Relaxed point defects in Ca6HfO8 (Fm-3m)

Each is one defect in a periodic cell, named by the atoms that it adds and removes. Nearby atoms may have rearranged, and its site needn't be the most stable one. Unless it was free, the lattice is the bulk crystal's, which may come from another functional.

One interstitial H atom (Ca24HHf4O32, charge +1), loosely relaxed in r2SCAN:
61
Lattice="0 9.5289 0 -9.5289 0 0 0 0 9.5289" pbc="T T T"
O -7.164 0.001 -0.001
H -6.203 0.003 0
O -2.087 0.001 0
Hf -0.115 0.002 0
O -9.503 2.058 0
Ca -2.393 2.417 -0.001
Ca -7.187 2.487 0
O -4.784 2.666 0
O -6.861 4.765 0
Hf -4.761 4.765 -0.001
O -2.68 4.766 0
O -4.783 6.864 -0.001
Ca -7.187 7.043 0.001
Ca -2.393 7.115 -0.001
O -9.503 7.475 0
O -9.503 0.001 2.058
O -4.77 4.765 2.085
Ca -2.393 0 2.415
O -7.156 2.38 2.38
Ca -4.773 2.384 2.383
O -2.384 2.375 2.374
Ca -0.005 2.393 2.394
Ca -7.14 4.764 2.41
Ca -2.393 4.764 2.394
O -7.156 7.148 2.38
Ca -4.773 7.146 2.383
Ca -0.005 7.136 2.392
O -2.384 7.154 2.374
Ca -7.186 9.528 2.486
O -4.783 0.001 2.667
O -0.001 4.765 2.675
O -6.861 0.001 4.764
Hf -4.761 0.001 4.764
O -2.68 0 4.765
O -4.77 2.086 4.764
Ca -7.14 2.41 4.764
Ca -2.394 2.395 4.764
O -0.002 2.674 4.765
O -7.441 4.765 4.765
O -2.094 4.765 4.764
Hf -0.011 4.764 4.764
O -0.001 6.854 4.763
Ca -7.14 7.12 4.765
Ca -2.393 7.135 4.764
O -4.77 7.444 4.764
O -4.784 0 6.862
O -0.002 4.765 6.854
Ca -7.185 0.001 7.043
Ca -2.394 0.001 7.113
O -7.157 2.381 7.149
Ca -4.774 2.384 7.145
Ca -0.006 2.394 7.136
Ca -7.141 4.766 7.119
Ca -2.394 4.765 7.134
O -7.157 7.15 7.149
Ca -4.774 7.146 7.145
Ca -0.006 7.137 7.135
O -2.385 2.375 7.154
O -2.385 7.156 7.154
O -4.77 4.765 7.443
O -9.503 0.001 7.471

One interstitial H atom (Ca24HHf4O32, charge -1), relaxed in r2SCAN:
61
Lattice="0 9.5289 0 -9.5289 0 0 0 0 9.5289" pbc="T T T"
Ca -7.142 2.386 0.006
Ca -2.392 2.378 0.006
O -4.763 2.681 0.005
O -6.847 4.765 0.005
Ca -7.15 7.136 0.004
O -4.649 4.879 1.969
O -0.007 9.519 2.082
O -7.219 2.31 2.308
Ca -7.14 0.008 2.385
Ca -2.39 0.008 2.377
Ca -9.521 2.386 2.384
O -2.38 2.389 2.387
Ca -2.368 4.771 2.357
Ca -9.52 7.136 2.378
O -7.138 7.148 2.385
Ca -4.757 7.161 2.355
O -2.372 7.156 2.362
Ca -4.792 2.473 2.472
Ca -7.052 4.735 2.473
O -4.761 0.006 2.68
O -9.52 4.765 2.681
H -5.717 3.813 3.81
Ca -7.056 2.469 4.734
Ca -2.398 7.129 4.749
O -6.848 0.005 4.764
Ca -2.365 2.355 4.769
O -9.52 2.68 4.765
O -2.128 4.755 4.754
Hf -0.029 4.771 4.77
O -0.046 6.881 4.756
Ca -7.172 7.159 4.766
O -4.773 7.399 4.753
Hf -4.756 9.499 4.769
O -2.647 9.48 4.757
O -4.647 1.973 4.875
O -7.554 4.878 4.875
O -0.047 4.758 6.877
O -4.77 9.48 6.876
Ca -7.15 0.009 7.136
Ca -9.519 2.378 7.135
O -7.137 2.39 7.147
Ca -2.398 4.751 7.128
Ca -4.776 7.129 7.129
O -2.387 7.14 7.138
Ca -0.012 7.141 7.139
Ca -2.387 9.515 7.139
Ca -4.756 2.357 7.157
O -2.371 2.363 7.155
Ca -7.17 4.771 7.157
O -7.164 7.157 7.153
O -4.772 4.755 7.395
O -0.005 9.522 7.431
Hf -9.527 0.002 9.525
O -0.008 2.087 9.518
Hf -4.756 4.771 9.494
O -2.647 4.758 9.48
O -4.77 6.881 9.479
Ca -2.387 7.14 9.513
O -0.005 7.434 9.522
O -7.441 9.52 9.519
O -2.095 9.522 9.521

One interstitial H atom (Ca24HHf4O32, atomic moments summing to 0.6 μB), loosely relaxed in r2SCAN:
61
Lattice="0 9.5289 0 -9.5289 0 0 0 0 9.5289" pbc="T T T"
O -4.747 4.78 2.056
O -0.004 9.524 2.085
O -7.157 2.37 2.368
Ca -4.764 2.379 2.378
O -2.386 2.379 2.377
Ca -0.007 2.375 2.374
Ca -7.148 4.763 2.378
Ca -2.385 4.764 2.364
O -7.149 7.141 2.377
Ca -4.764 7.142 2.364
O -2.384 7.144 2.371
Ca -0.004 7.14 2.378
Ca -7.153 9.52 2.373
Ca -2.388 9.524 2.378
O -0.002 4.755 2.669
O -4.773 9.524 2.67
H -5.398 4.128 4.12
O -4.748 2.059 4.778
Ca -7.147 2.38 4.759
Ca -2.386 2.364 4.761
O -0.004 2.672 4.755
O -7.468 4.78 4.778
O -2.101 4.752 4.753
Hf -0.017 4.767 4.762
O -0.016 6.857 4.759
Ca -7.162 7.142 4.761
Ca -2.39 7.136 4.755
O -4.775 7.427 4.753
O -6.855 9.524 4.753
Hf -4.761 9.51 4.763
O -2.67 9.51 4.759
O -0.016 4.76 6.852
O -4.767 9.511 6.853
O -7.149 2.379 7.137
Ca -4.764 2.365 7.141
O -2.384 2.373 7.142
Ca -0.004 2.379 7.14
Ca -7.162 4.764 7.141
Ca -2.389 4.757 7.137
O -7.154 7.144 7.142
Ca -4.771 7.137 7.137
O -2.388 7.14 7.137
Ca -0.007 7.144 7.143
Ca -7.147 9.523 7.139
Ca -2.383 9.52 7.143
O -4.773 4.753 7.422
O 0.001 9.527 7.432
O -0.003 2.086 9.523
Ca -7.152 2.375 9.517
Ca -2.387 2.38 9.521
O -4.773 2.671 9.523
O -6.858 4.754 9.523
Hf -4.764 4.765 9.506
O -2.673 4.761 9.51
O -4.766 6.856 9.51
Ca -7.147 7.139 9.522
Ca -2.382 7.145 9.518
O 0.001 7.433 9.526
O -7.443 9.524 9.522
O -2.097 9.528 9.526
Hf -0.007 9.523 9.521
